Relaxed point defects in InLiSeS15Mg14 (Amm2)

Each is one defect in a periodic cell, named by the atoms that it adds and removes. Nearby atoms may have rearranged, and its site needn't be the most stable one. Unless it was free, the lattice is the bulk crystal's, which may come from another functional.

Li in place of one Se atom (In2Li3Mg28S30Se, charge +1), loosely relaxed in r2SCAN:
64
Lattice="0 0 10.4451 -7.4149 7.4101 5.2226 -7.4149 -7.4101 5.2226" pbc="T T T"
In -0.022 -0.007 0.779
S -3.619 0.002 2.549
Li -0.61 -0.008 3.79
S -1.787 -1.786 5.083
S -1.785 1.78 5.081
Mg -3.715 -3.625 5.201
S -5.523 -1.861 5.178
Mg -3.724 -0.004 5.177
S -5.516 1.859 5.177
Mg -3.717 3.632 5.199
S -5.522 -5.506 5.263
Li -7.418 0 5.258
S -5.524 5.507 5.257
Mg -9.472 -5.3 7.734
Mg -5.537 -1.841 7.742
Mg -5.537 1.84 7.741
Mg -9.471 5.303 7.735
Mg -5.403 -5.4 7.805
S -7.415 -3.737 7.789
S -3.643 -3.635 7.793
Mg -9.29 -1.826 7.753
Mg -1.802 -1.8 7.839
S -7.411 0.001 7.846
S -3.68 -0.001 7.79
Mg -9.292 1.823 7.751
Mg -1.803 1.798 7.845
S -3.645 3.635 7.797
S -7.418 3.736 7.79
Mg -5.407 5.403 7.808
S 0 0.001 8.17
Mg -7.406 -3.773 10.401
S -9.285 -1.9 10.389
S -5.539 -1.889 10.388
Mg -11.153 -0.001 10.41
In -7.418 0.001 10.382
Mg -3.678 0 10.392
S -9.288 1.898 10.393
S -5.54 1.888 10.391
Mg -7.407 3.773 10.405
S -7.424 -3.737 13.009
S -11.174 0.002 13.006
Se -7.404 -0.005 13.007
S -7.424 3.736 13.009
Mg -5.612 -5.601 13.11
Mg -9.298 -1.91 13.061
Mg -5.54 -1.918 13.052
Mg -9.296 1.909 13.059
Mg -5.543 1.918 13.05
Mg -5.617 5.6 13.104
Mg -11.131 -3.604 15.636
Mg -7.413 -3.649 15.621
S -9.301 -1.861 15.638
S -13.013 -1.799 15.578
Mg -11.11 0.003 15.627
S -13.007 1.808 15.573
S -9.296 1.862 15.636
Mg -11.126 3.607 15.635
Mg -7.408 3.643 15.616
S -9.324 -5.491 15.676
S -9.323 5.486 15.668
Li -14.578 0.017 16.369
S -11.209 -3.612 18.251
S -11.15 -0.004 18.256
S -11.206 3.614 18.255

Li in place of one Se atom (In2Li3Mg28S30Se, charge +3), loosely relaxed in r2SCAN:
64
Lattice="0 0 10.4451 -7.4149 7.4101 5.2226 -7.4149 -7.4101 5.2226" pbc="T T T"
S -3.456 0.002 2.618
Li -1.543 -0.004 3.941
Mg -3.689 -3.628 5.213
S -5.522 -1.896 5.209
S -5.522 1.897 5.212
Mg -3.685 3.626 5.21
S -5.615 -5.599 5.309
Li -7.428 0.003 5.29
Mg -3.874 -0.001 5.294
S -5.614 5.601 5.319
Mg -9.457 -5.173 7.752
S -7.391 -3.755 7.814
Mg -9.278 -1.8 7.787
Mg -5.534 -1.841 7.793
S -3.666 -0.001 7.842
S -0.007 -0.002 7.815
Mg -9.278 1.797 7.789
Mg -5.535 1.841 7.795
S -3.631 3.629 7.814
S -7.392 3.749 7.831
Mg -9.454 5.172 7.76
S -7.393 0.002 7.889
S -9.24 -5.544 10.353
Mg -7.387 -3.744 10.429
S -9.289 -1.888 10.419
S -5.488 -1.887 10.439
Mg -11.096 0 10.441
In -7.399 0.001 10.419
Mg -3.695 0 10.443
S -9.291 1.889 10.428
S -5.484 1.887 10.448
Mg -7.386 3.744 10.439
S -9.244 5.54 10.357
Mg -9.246 -5.568 12.967
S -7.408 -3.756 13.036
S -11.18 0.001 13.031
Se -7.363 -0.004 13.038
S -11.043 3.782 13.039
S -7.41 3.754 13.045
Mg -9.245 5.568 12.976
Mg -12.766 -2.045 13.077
Mg -5.548 -1.952 13.084
Mg -9.275 -1.903 13.087
Mg -9.274 1.9 13.09
Mg -5.549 1.949 13.087
Mg -12.762 2.045 13.071
Mg -11.138 -3.584 15.642
Mg -7.408 -3.612 15.642
S -12.972 -1.837 15.583
Mg -11.07 0.001 15.645
S -12.97 1.839 15.576
Mg -11.135 3.585 15.638
S -9.203 -5.584 15.71
S -9.287 -1.881 15.668
S -9.284 1.881 15.671
Mg -7.407 3.615 15.652
S -9.203 5.587 15.726
Li -14.408 0.006 15.994
Mg -12.995 -1.83 18.217
Mg -12.993 1.829 18.212
S -11.215 -3.589 18.276
S -11.162 -0.002 18.285
S -11.213 3.59 18.274
In -14.816 0.003 20.718

Li in place of one In atom (InLi3Mg28S30Se2, charge -1, atomic moments summing to 0.7 μB), relaxed in r2SCAN:
64
Lattice="0 0 10.4451 -7.4149 7.4101 5.2226 -7.4149 -7.4101 5.2226" pbc="T T T"
Mg -1.909 1.9 2.623
S -5.528 -5.515 5.241
Mg -7.416 -3.698 5.224
Mg -3.752 -3.658 5.225
S -5.551 -1.865 5.235
S -1.896 -1.882 5.208
Mg -3.715 -0.003 5.222
S -5.555 1.858 5.234
S -1.888 1.87 5.207
Mg -3.751 3.642 5.224
Mg -7.415 3.695 5.223
S -5.525 5.505 5.239
Li -7.416 -0.002 5.301
Li -0.019 -0.019 5.396
S -7.416 -3.695 7.845
S -3.688 -3.678 7.838
Mg -9.279 -1.864 7.795
Mg -5.553 -1.864 7.797
S -11.121 -0.008 7.84
S -3.71 -0.007 7.844
S -0.002 -0.002 7.834
Mg -1.815 1.805 7.833
Mg -9.283 1.855 7.792
Mg -5.549 1.854 7.795
S -7.416 3.68 7.844
S -3.689 3.672 7.835
Mg -9.32 5.5 7.84
Mg -5.512 5.5 7.827
Se -7.417 7.406 7.836
S -7.416 0 7.88
Mg -7.418 -3.789 10.447
S -9.289 -1.882 10.433
S -5.539 -1.883 10.436
Mg -11.197 -0.004 10.447
In -7.415 -0.011 10.42
S -9.283 1.868 10.436
S -5.547 1.868 10.438
Mg -7.418 3.781 10.446
Mg -3.632 -0.002 10.453
S -7.416 -3.719 13.048
S -11.114 -0.007 13.045
S -7.416 3.702 13.048
Mg -9.317 -1.913 13.101
Mg -5.518 -1.91 13.104
Se -7.418 -0.005 13.055
S -3.719 -0.008 13.054
Mg -12.923 1.899 13.056
Mg -9.319 1.9 13.101
Mg -5.514 1.899 13.104
Mg -9.226 5.595 13.062
Mg -5.607 5.596 13.059
S -12.944 -1.878 15.646
S -12.952 1.866 15.644
S -9.297 -5.519 15.693
Mg -11.082 -3.659 15.67
S -9.287 -1.865 15.677
Mg -11.123 -0.003 15.661
S -9.281 1.857 15.677
Mg -11.082 3.643 15.668
S -9.301 5.51 15.693
S -11.145 -3.679 18.278
Mg -13.018 1.804 18.276
S -11.146 3.673 18.274
Li -14.815 0.009 20.713

Mg in place of one S atom (In2Li2Mg29S29Se2, charge +2), loosely relaxed in r2SCAN:
64
Lattice="0 0 10.4451 -7.4149 7.4101 5.2226 -7.4149 -7.4101 5.2226" pbc="T T T"
S -3.677 0.015 2.598
Mg -3.758 -3.663 5.203
Mg -7.371 -3.649 5.201
S -5.544 -1.88 5.223
Mg -3.814 0 5.205
S -5.526 1.905 5.228
Mg -7.388 3.662 5.226
Mg -3.711 3.653 5.225
Li -7.3 0.01 5.298
Li -0.876 -0.151 5.519
Mg -5.477 -5.409 7.627
S -11.104 -3.666 7.826
Mg -9.233 -1.861 7.811
Mg -5.532 -1.823 7.796
S -3.665 0.016 7.838
Mg -9.235 1.896 7.808
Mg -5.53 1.885 7.801
Mg -9.308 -5.479 7.867
S -7.366 -3.695 7.857
S -3.716 -3.701 7.869
S -7.394 0.022 7.891
S -7.387 3.744 7.852
Mg -9.31 5.513 7.87
Se -7.363 -7.334 7.98
Mg -7.455 -3.659 10.441
S -9.3 -1.853 10.434
S -5.52 -1.907 10.426
S -12.954 -1.812 10.442
Mg -11.075 0.008 10.438
In -7.389 0.041 10.417
Mg -3.705 0.011 10.446
In -0.012 -0.011 10.415
S -12.951 1.869 10.39
S -9.294 1.886 10.439
S -5.504 1.938 10.435
Mg -7.406 3.792 10.448
S -9.402 5.415 10.443
S -9.284 -5.497 10.45
S -7.363 -7.356 12.983
Mg -9.271 -5.501 13.031
S -7.372 -3.719 13.01
Se -7.403 0.016 13.034
S -7.391 3.766 13.046
Mg -9.296 5.519 13.048
Mg -5.509 -5.494 13.081
S -11.109 -3.674 13.069
Mg -12.909 -1.876 13.089
Mg -9.274 -1.901 13.077
Mg -5.499 -1.871 13.082
S -11.125 0.062 13.115
Mg -9.275 1.936 13.083
Mg -5.499 1.927 13.086
Mg -13.383 0.775 15.485
S -9.226 -5.549 15.659
Mg -11.1 -3.605 15.673
S -9.188 -1.953 15.671
S -12.909 -1.721 15.678
Mg -10.674 -0.104 15.689
S -9.26 1.908 15.673
Mg -11.176 3.557 15.659
S -9.241 5.571 15.667
Mg -12.935 -1.828 18.243
S -11.086 0.034 18.237
S -11.13 3.691 18.222

Mg in place of one S atom (In2Li2Mg29S29Se2, charge +4), loosely relaxed in r2SCAN:
64
Lattice="0 0 10.4451 -7.4149 7.4101 5.2226 -7.4149 -7.4101 5.2226" pbc="T T T"
S -3.633 0.017 2.56
Mg -3.977 0.005 5.043
Mg -7.332 -3.625 5.223
Mg -3.651 -3.615 5.2
S -5.493 -1.907 5.206
S -5.495 1.921 5.205
Mg -7.345 3.641 5.221
Mg -3.661 3.646 5.197
Li -7.366 0.022 5.285
Li -1.881 0.058 6.536
Mg -9.258 -5.478 7.847
S -11.038 -3.675 7.82
Mg -9.212 -1.83 7.775
Mg -5.513 -1.83 7.782
S -3.655 0.019 7.832
Mg -9.208 1.887 7.78
Mg -5.506 1.897 7.773
S -7.364 3.753 7.834
Mg -9.255 5.53 7.844
S -7.313 -3.717 7.891
S -7.369 0.023 7.881
S -9.102 -5.541 10.444
Mg -7.54 -3.49 10.417
S -5.465 -1.939 10.403
S -12.935 -1.795 10.397
S -9.321 -1.802 10.41
Mg -11.063 0.041 10.419
Mg -3.666 0.038 10.417
In -7.359 0.064 10.39
S -12.909 1.894 10.399
S -9.274 1.926 10.422
S -5.448 1.92 10.406
Mg -7.344 3.707 10.429
Mg -7.31 7.157 10.354
S -9.236 5.585 10.472
Mg -12.869 1.938 12.836
S -7.274 -3.715 12.941
S -11.062 -3.651 13.031
Mg -12.865 -1.882 13.031
Mg -5.461 -1.873 13.044
Se -7.352 0.016 13.004
S -7.344 3.742 13.034
Mg -9.203 -5.259 13.147
Mg -9.267 -1.821 13.065
Se -14.727 0.074 13.096
S -11.122 0.078 13.105
Mg -9.25 1.893 13.074
Mg -5.461 1.941 13.052
S -11.121 3.679 13.107
Mg -9.251 5.318 13.137
S -9.161 -5.53 15.642
S -9.158 -1.93 15.645
Mg -10.796 -0.148 15.646
S -9.155 5.617 15.645
Mg -11.044 -3.623 15.665
S -12.869 -1.782 15.653
S -9.318 1.912 15.654
Mg -10.887 3.854 15.668
S -14.722 0.083 18.14
Mg -12.869 -1.863 18.239
S -11.123 0.08 18.183
S -11.084 3.706 18.202
Mg -12.87 1.918 18.415
In -14.749 0.025 20.793

Mg in place of one S atom (In2Li2Mg29S29Se2, charge -2), loosely relaxed in r2SCAN:
64
Lattice="0 0 10.4451 -7.4149 7.4101 5.2226 -7.4149 -7.4101 5.2226" pbc="T T T"
S -3.697 -0.014 2.61
Mg -1.866 1.826 2.624
S -3.702 -3.555 2.676
Mg -1.866 -1.84 2.662
Mg -3.695 0.019 5.228
S -5.533 1.895 5.218
Mg -3.693 3.626 5.165
Mg -7.416 -3.624 5.272
Mg -3.706 -3.552 5.295
S -5.54 -1.822 5.269
S -1.857 -1.83 5.273
Li -7.444 0.01 5.307
S -5.545 -5.355 5.386
Mg -9.348 -1.938 7.685
S -7.503 -0.004 7.745
Mg -5.588 -1.82 7.829
S -3.679 0.006 7.836
Mg -5.598 1.821 7.779
S -7.457 3.673 7.774
S -3.709 3.676 7.767
Mg -5.53 5.474 7.766
S -7.458 -3.66 7.895
S -3.71 -3.668 7.895
Mg -9.423 1.867 7.894
Mg -5.559 -5.45 7.972
S -12.768 -1.798 10.312
S -5.575 5.397 10.287
S -5.483 -1.909 10.446
S -9.432 -1.829 10.371
In -14.756 -0.002 10.395
In -7.448 -0.017 10.404
Mg -3.693 -0.014 10.443
S -5.496 1.864 10.409
S -1.89 1.865 10.395
Mg -7.448 3.734 10.378
S -9.276 -5.528 10.452
Mg -7.416 -3.748 10.451
S -9.311 2.024 10.548
Mg -11.075 0.266 10.761
Mg -5.6 5.155 12.744
Mg -9.225 -5.584 12.999
S -7.437 -3.664 13.038
Mg -9.338 -1.895 13.049
S -3.695 3.52 12.986
Mg -9.23 5.584 13.045
Mg -5.56 -5.242 13.127
Mg -5.528 -1.809 13.116
Mg -5.523 1.792 13.075
S -7.447 3.664 13.089
Se -14.802 0.004 13.172
S -11.133 0.014 13.16
Se -7.446 0.004 13.192
Mg -9.327 1.908 13.182
Mg -11.109 -3.712 15.583
S -9.29 -1.962 15.602
S -9.307 5.502 15.65
Mg -11.138 -0.158 15.728
Li -14.776 0.012 15.744
S -9.356 1.84 15.739
Mg -11.114 3.643 15.714
Mg -7.462 3.593 15.665
S -12.918 1.875 15.757
S -14.613 -0.009 18.187
Mg -11.59 -0.171 18.6

Mg in place of one S atom (In2Li2Mg29S29Se2, charge +3, atomic moments summing to 0.3 μB), loosely relaxed in r2SCAN:
64
Lattice="0 0 10.4451 -7.4149 7.4101 5.2226 -7.4149 -7.4101 5.2226" pbc="T T T"
S -3.68 0.012 2.594
Mg -7.355 -3.653 5.205
Mg -3.741 -3.652 5.211
S -5.542 -1.895 5.22
Mg -3.878 0.005 5.186
S -5.538 1.908 5.223
Mg -7.379 3.65 5.224
Mg -3.736 3.67 5.219
Li -7.286 0.009 5.298
Li -1.102 -0.045 5.585
Mg -5.491 -5.429 7.656
S -11.09 -3.667 7.824
Mg -9.231 -1.861 7.806
Mg -5.535 -1.823 7.797
S -3.649 0.012 7.817
Mg -9.23 1.898 7.805
Mg -5.529 1.887 7.794
S -7.395 3.742 7.842
Mg -9.312 -5.484 7.876
S -7.356 -3.711 7.887
S -3.728 -3.712 7.896
S -7.397 0.02 7.893
Mg -9.303 5.521 7.894
Se -7.358 -7.335 8.061
S -9.305 -5.419 10.441
Mg -7.543 -3.556 10.433
S -5.515 -1.922 10.421
S -12.973 -1.771 10.437
S -9.343 -1.807 10.434
Mg -11.076 0.031 10.433
Mg -3.703 0.019 10.436
In -7.392 0.051 10.413
S -12.945 1.862 10.412
S -9.309 1.891 10.44
S -5.501 1.903 10.428
Mg -7.404 3.78 10.445
S -9.389 5.414 10.441
Mg -9.277 -5.487 13.018
S -7.35 -3.739 12.972
Se -7.41 0.012 13.028
Mg -9.295 5.504 13.021
Mg -5.499 -5.483 13.146
S -11.094 -3.676 13.061
Mg -12.911 -1.913 13.087
Mg -9.27 -1.905 13.08
Mg -5.499 -1.869 13.073
Mg -9.276 1.934 13.085
Mg -5.499 1.928 13.082
S -7.397 3.765 13.051
S -11.169 0.077 13.187
In -7.398 -7.389 15.627
S -9.184 -5.566 15.645
Mg -13.48 0.417 15.564
Mg -11.06 -3.649 15.668
S -9.161 -1.974 15.668
S -12.865 -1.873 15.675
Mg -10.595 -0.106 15.677
S -9.274 1.939 15.672
Mg -10.979 3.784 15.661
S -9.187 5.618 15.658
S -14.72 0.077 18.085
Mg -12.927 -1.87 18.232
S -11.125 0.057 18.171
S -11.135 3.685 18.199

Mg in place of one S atom (In2Li2Mg29S29Se2, charge -1, atomic moments summing to 0.3 μB), loosely relaxed in r2SCAN:
64
Lattice="0 0 10.4451 -7.4149 7.4101 5.2226 -7.4149 -7.4101 5.2226" pbc="T T T"
S -3.701 -3.625 2.641
Mg -1.874 -1.851 2.647
S -3.697 -0.01 2.606
Mg -1.876 1.841 2.624
S -5.532 -1.848 5.247
Mg -3.694 0.016 5.223
S -5.534 1.903 5.218
Mg -3.693 3.633 5.189
S -5.475 -5.443 5.269
Mg -7.415 -3.626 5.255
Mg -3.702 -3.585 5.256
S -1.864 -1.854 5.253
Li -7.421 0.006 5.303
Mg -9.241 -1.921 7.747
Mg -5.565 -1.832 7.809
Mg -1.85 -1.844 7.806
S -7.461 -0.002 7.754
S -3.678 0.005 7.833
Mg -5.57 1.836 7.782
Mg -1.844 1.843 7.78
Mg -9.331 1.855 7.833
S -7.434 3.689 7.79
S -3.717 3.709 7.794
Mg -5.546 5.489 7.829
Mg -5.56 -5.473 7.925
S -7.427 -3.69 7.859
S -3.721 -3.695 7.858
Mg -11.681 -0.181 8.244
S -12.753 -1.791 10.301
Mg -7.42 -3.737 10.434
S -5.486 -1.899 10.432
S -9.396 -1.833 10.383
In -7.415 -0.006 10.412
Mg -3.687 -0.005 10.44
S -5.494 1.886 10.421
S -1.899 1.899 10.4
Mg -7.446 3.734 10.386
S -5.557 5.449 10.367
S -9.277 -5.517 10.451
S -5.521 -5.517 10.496
S -9.328 1.954 10.48
Mg -11.025 0.157 10.852
Mg -5.707 5.146 12.808
Mg -5.65 -5.229 13.014
S -7.475 -3.643 13.049
S -3.694 3.6 13.015
Mg -9.335 -1.882 13.115
Mg -5.517 -1.823 13.103
Mg -5.51 1.805 13.083
S -7.494 3.627 13.078
Se -14.804 0.004 13.172
S -11.138 0.006 13.205
Se -7.443 0.001 13.18
Mg -9.337 1.888 13.17
Mg -11.11 -3.67 15.626
S -9.315 5.488 15.633
S -9.308 -1.904 15.679
Mg -11.135 -0.062 15.748
Li -14.802 0.017 15.735
S -9.343 1.846 15.727
Mg -11.118 3.645 15.685
Mg -7.469 3.589 15.67
S -14.608 -0.005 18.174
In -14.79 -0.003 20.852

Mg in place of one Se atom (In2Li2Mg29S30Se, charge +2), loosely relaxed in r2SCAN:
64
Lattice="0 0 10.4451 -7.4149 7.4101 5.2226 -7.4149 -7.4101 5.2226" pbc="T T T"
Mg -0.013 -0.007 3.785
S -1.724 -1.718 5.058
S -1.729 1.718 5.052
Mg -3.706 -3.621 5.183
S -5.51 -1.867 5.175
Li -7.416 0 5.248
Mg -3.727 -0.001 5.159
S -5.511 1.866 5.175
Mg -3.706 3.619 5.182
S -5.521 -5.511 5.263
S -5.525 5.506 5.258
In -7.413 7.404 5.921
Mg -9.486 -5.335 7.746
Mg -5.347 -5.336 7.749
Mg -9.289 -1.83 7.737
Mg -5.543 -1.834 7.738
Mg -9.283 1.83 7.738
Mg -5.545 1.829 7.737
Mg -9.484 5.331 7.748
Mg -5.346 5.335 7.75
S -7.419 -3.747 7.772
S -3.619 -3.612 7.785
S -7.415 -0.001 7.836
S -3.668 -0.001 7.788
S -3.622 3.607 7.789
S -7.413 3.748 7.775
Mg -1.811 -1.808 7.889
Mg -1.81 1.806 7.891
S -0.003 -0.001 8.299
S -5.69 5.687 10.283
Mg -7.415 -3.758 10.382
S -9.296 -1.909 10.375
S -5.536 -1.913 10.376
Mg -11.138 -0.004 10.395
In -7.412 0.002 10.366
Mg -3.699 -0.003 10.394
S -9.303 1.904 10.382
S -5.528 1.909 10.38
Mg -7.417 3.749 10.386
S -7.415 -3.755 12.995
Mg -9.29 -1.916 13.047
Mg -5.542 -1.915 13.045
S -11.179 -0.001 12.983
Se -7.417 -0.007 12.991
S -3.65 -0.002 12.983
Mg -9.288 1.91 13.046
Mg -5.544 1.908 13.045
S -7.415 3.756 13.001
Mg -5.608 -5.604 13.122
S -13.103 1.712 15.499
Mg -11.126 -3.616 15.628
Mg -7.413 -3.637 15.615
S -9.316 -1.871 15.62
Mg -11.101 -0.005 15.605
S -9.322 1.868 15.622
Mg -11.125 3.622 15.624
Mg -7.415 3.63 15.618
S -9.309 -5.511 15.705
S -9.304 5.509 15.7
Li -14.812 0.01 16.582
S -11.212 -3.612 18.232
S -11.163 0.003 18.235
S -11.211 3.604 18.232
Mg -13.018 -1.807 18.339

Mg in place of one Se atom (In2Li2Mg29S30Se, charge +4), loosely relaxed in r2SCAN:
64
Lattice="0 0 10.4451 -7.4149 7.4101 5.2226 -7.4149 -7.4101 5.2226" pbc="T T T"
Mg -2.079 -2.051 2.562
Mg -2.078 2.051 2.555
S -1.871 -1.813 5.099
S -1.868 1.812 5.09
Mg -3.727 -3.604 5.192
S -5.562 -1.894 5.175
Mg -3.826 0.001 5.172
Mg -0.257 -0.003 5.207
S -5.562 1.895 5.182
Mg -3.726 3.602 5.188
S -5.654 -5.599 5.268
Li -7.385 0.004 5.253
S -5.654 5.604 5.276
Mg -9.304 -1.848 7.746
Mg -5.579 -1.831 7.745
Mg -9.307 1.848 7.749
Mg -5.577 1.832 7.75
Mg -1.905 1.861 7.748
Mg -5.412 -5.358 7.802
S -7.452 -3.794 7.784
S -3.689 -3.643 7.795
Mg -1.906 -1.864 7.756
S -7.454 0.005 7.845
S -3.686 -0.001 7.793
S -3.687 3.642 7.791
S -7.454 3.794 7.8
Mg -5.412 5.357 7.81
In -0.054 0.003 10.237
S -5.68 -5.64 10.297
S -5.678 5.633 10.311
Mg -7.457 -3.719 10.387
S -9.356 -1.908 10.369
S -5.556 -1.908 10.38
Mg -11.116 -0.002 10.395
In -7.449 -0.003 10.368
Mg -3.768 -0.001 10.39
S -9.356 1.905 10.38
S -5.556 1.906 10.393
Mg -7.459 3.718 10.399
S -1.826 -1.805 10.465
S -1.828 1.81 10.452
S -7.414 7.409 12.949
S -3.801 -3.76 13.002
S -7.468 -3.739 12.998
Mg -9.319 -1.925 13.018
Mg -5.568 -1.875 13.04
S -11.243 0 12.966
Se -7.463 -0.003 12.986
S -3.631 0.001 12.992
Mg -9.318 1.924 13.022
Mg -5.569 1.874 13.048
S -7.468 3.735 13.012
S -3.801 3.759 13.006
Mg -5.622 -5.367 13.187
Mg -5.623 5.367 13.189
Mg -10.847 0.002 15.429
Mg -11.192 -3.611 15.621
Mg -7.454 -3.605 15.633
S -9.335 -1.911 15.622
S -9.332 1.914 15.626
Mg -11.194 3.608 15.619
Mg -7.451 3.608 15.644
Li -12.923 0.002 16.885
S -11.196 -0.001 18.253

Mg in place of one Se atom (In2Li2Mg29S30Se, charge +3, atomic moments summing to 0.5 μB), loosely relaxed in r2SCAN:
64
Lattice="0 0 10.4451 -7.4149 7.4101 5.2226 -7.4149 -7.4101 5.2226" pbc="T T T"
In -0.051 -0.002 0.222
Mg -2.041 -2.009 2.535
Mg -2.043 2.01 2.53
S -1.87 -1.817 5.106
S -1.872 1.818 5.099
S -5.584 -5.536 5.242
Mg -3.743 -3.616 5.189
S -5.566 -1.879 5.166
Li -7.391 0.002 5.244
Mg -3.818 0 5.161
Mg -0.263 0.001 5.23
S -5.566 1.88 5.168
Mg -3.744 3.618 5.186
S -5.583 5.535 5.241
Mg -9.309 -1.854 7.735
Mg -5.575 -1.84 7.734
Mg -5.574 1.84 7.735
Mg -9.31 1.854 7.736
Mg -5.446 -5.395 7.785
S -7.455 -3.784 7.775
S -3.697 -3.655 7.787
Mg -1.887 -1.846 7.784
S -7.45 0.003 7.831
S -3.703 0 7.776
Mg -1.888 1.844 7.782
S -3.698 3.655 7.79
S -7.455 3.786 7.785
Mg -5.448 5.397 7.789
S -5.674 -5.634 10.31
S -5.674 5.632 10.321
Mg -7.458 -3.723 10.38
S -9.341 -1.899 10.359
S -5.569 -1.901 10.369
S -1.888 -1.867 10.413
Mg -11.135 -0.001 10.376
In -7.452 0 10.362
Mg -3.754 0 10.369
S -9.343 1.898 10.366
S -5.569 1.899 10.375
S -1.887 1.865 10.412
Mg -7.459 3.722 10.388
S -7.467 -3.724 12.988
S -3.792 -3.746 12.996
Mg -9.327 -1.923 13.01
Mg -5.565 -1.876 13.03
S -11.232 0 12.96
Se -7.464 -0.004 12.979
S -3.648 -0.001 12.976
Mg -9.326 1.922 13.011
Mg -5.566 1.874 13.032
S -7.466 3.72 12.995
S -3.793 3.745 12.996
Mg -5.637 -5.372 13.201
Mg -5.637 5.372 13.197
Mg -10.867 0 15.44
Mg -11.169 -3.629 15.616
Mg -7.452 -3.619 15.62
S -9.326 -1.901 15.611
S -9.326 1.9 15.613
Mg -11.167 3.63 15.612
Mg -7.452 3.619 15.624
Li -12.951 0.003 16.911
S -11.175 0.001 18.231
S -14.817 0 18.286

In in place of one S atom (In3Li2Mg28S29Se2, charge +1), loosely relaxed in r2SCAN:
64
Lattice="0 0 10.4451 -7.4149 7.4101 5.2226 -7.4149 -7.4101 5.2226" pbc="T T T"
S -3.683 -0.01 2.612
Mg -7.379 -3.697 5.229
Mg -3.741 -3.662 5.225
S -5.549 -1.897 5.229
Mg -3.873 -0.01 5.213
S -5.563 1.866 5.224
Mg -7.389 3.682 5.213
Mg -3.755 3.651 5.222
Li -1 -0.079 5.309
Li -7.336 -0.007 5.299
Mg -9.316 -5.488 7.84
S -11.099 -3.674 7.824
Mg -9.235 -1.862 7.808
Mg -5.538 -1.848 7.801
S -3.674 -0.003 7.826
Mg -9.231 1.872 7.798
Mg -5.528 1.879 7.794
S -7.396 3.731 7.84
Mg -9.313 5.493 7.846
S -7.359 -3.724 7.899
S -7.386 0.003 7.868
Se -7.349 -7.341 8.082
Mg -7.561 -3.571 10.445
S -12.84 -1.931 10.423
S -5.543 -1.934 10.434
S -1.951 -1.946 10.425
S -9.3 -1.811 10.432
Mg -11.101 -0.003 10.446
In -7.396 0.041 10.419
Mg -3.673 0.01 10.447
S -12.836 1.944 10.449
S -9.279 1.879 10.431
S -5.528 1.891 10.43
Mg -7.393 3.786 10.438
S -9.397 5.397 10.449
S -9.347 -5.425 10.454
Mg -12.876 1.932 12.875
Mg -9.272 -5.527 13.048
S -7.357 -3.751 12.996
S -7.396 3.756 13.035
Mg -9.28 5.527 13.04
S -11.093 -3.689 13.064
Mg -12.896 -1.894 13.054
Mg -9.273 -1.903 13.084
Mg -5.501 -1.891 13.087
S -11.093 0.029 13.094
Se -7.387 0.003 13.058
Mg -9.268 1.917 13.078
Mg -5.495 1.92 13.085
S -11.137 3.681 13.117
In -7.432 7.386 15.633
S -9.357 -5.444 15.673
Mg -11.061 -3.62 15.668
S -9.146 -1.926 15.677
S -12.835 -1.807 15.665
Mg -10.711 -0.126 15.66
In -13.485 0.826 15.679
S -9.273 1.888 15.669
Mg -11.045 3.674 15.666
S -14.732 0.083 18.019
S -11.091 0.031 18.238
S -11.139 3.664 18.213
Mg -12.927 -1.852 18.262
Mg -12.904 1.895 18.461

In in place of one S atom (In3Li2Mg28S29Se2, charge +3), loosely relaxed in r2SCAN:
64
Lattice="0 0 10.4451 -7.4149 7.4101 5.2226 -7.4149 -7.4101 5.2226" pbc="T T T"
S -3.688 -0.006 2.598
Mg -1.914 1.909 2.642
Mg -7.367 -3.666 5.198
Mg -3.755 -3.667 5.199
S -5.548 -1.902 5.224
Mg -3.813 -0.018 5.21
S -5.527 1.884 5.229
Mg -7.376 3.639 5.227
Mg -3.724 3.634 5.227
Li -7.264 -0.005 5.3
Li -0.837 -0.195 5.482
Mg -5.479 -5.417 7.572
S -11.107 -3.676 7.827
Mg -9.243 -1.876 7.808
Mg -5.545 -1.832 7.799
S -3.678 -0.002 7.844
Mg -9.244 1.885 7.805
Mg -5.536 1.872 7.798
S -7.363 -3.732 7.892
S -3.73 -3.714 7.9
S -7.415 0.006 7.899
S -7.4 3.727 7.852
Mg -9.324 5.493 7.891
Mg -5.503 5.5 7.86
Se -7.374 -7.358 7.98
S -9.259 -5.511 10.45
Mg -7.564 -3.556 10.441
S -5.525 -1.937 10.428
S -12.972 -1.798 10.445
S -9.358 -1.838 10.436
Mg -11.09 0.006 10.43
In -7.399 0.045 10.419
Mg -3.71 0.022 10.447
In 0 0.001 10.397
S -12.945 1.862 10.393
S -9.318 1.871 10.44
S -5.516 1.929 10.437
Mg -7.431 3.77 10.449
S -9.414 5.404 10.448
Mg -9.286 -5.533 13.029
S -7.361 -3.764 12.974
Se -7.421 -0.005 13.029
S -7.404 3.75 13.05
Mg -9.296 5.518 13.033
S -11.103 -3.686 13.072
Mg -9.273 -1.926 13.081
Mg -5.511 -1.883 13.081
Mg -9.28 1.924 13.085
Mg -5.509 1.909 13.092
S -11.163 0.072 13.156
In -13.345 0.879 15.511
S -9.206 -5.565 15.659
Mg -11.091 -3.639 15.674
S -9.176 -1.996 15.671
S -12.927 -1.743 15.677
Mg -10.629 -0.156 15.684
S -9.296 1.91 15.673
Mg -10.966 3.792 15.662
S -9.211 5.592 15.674
S -14.775 0.04 18.201
S -11.124 0.038 18.204
S -11.156 3.665 18.193
Mg -12.947 -1.86 18.25
Mg -12.928 1.898 18.394
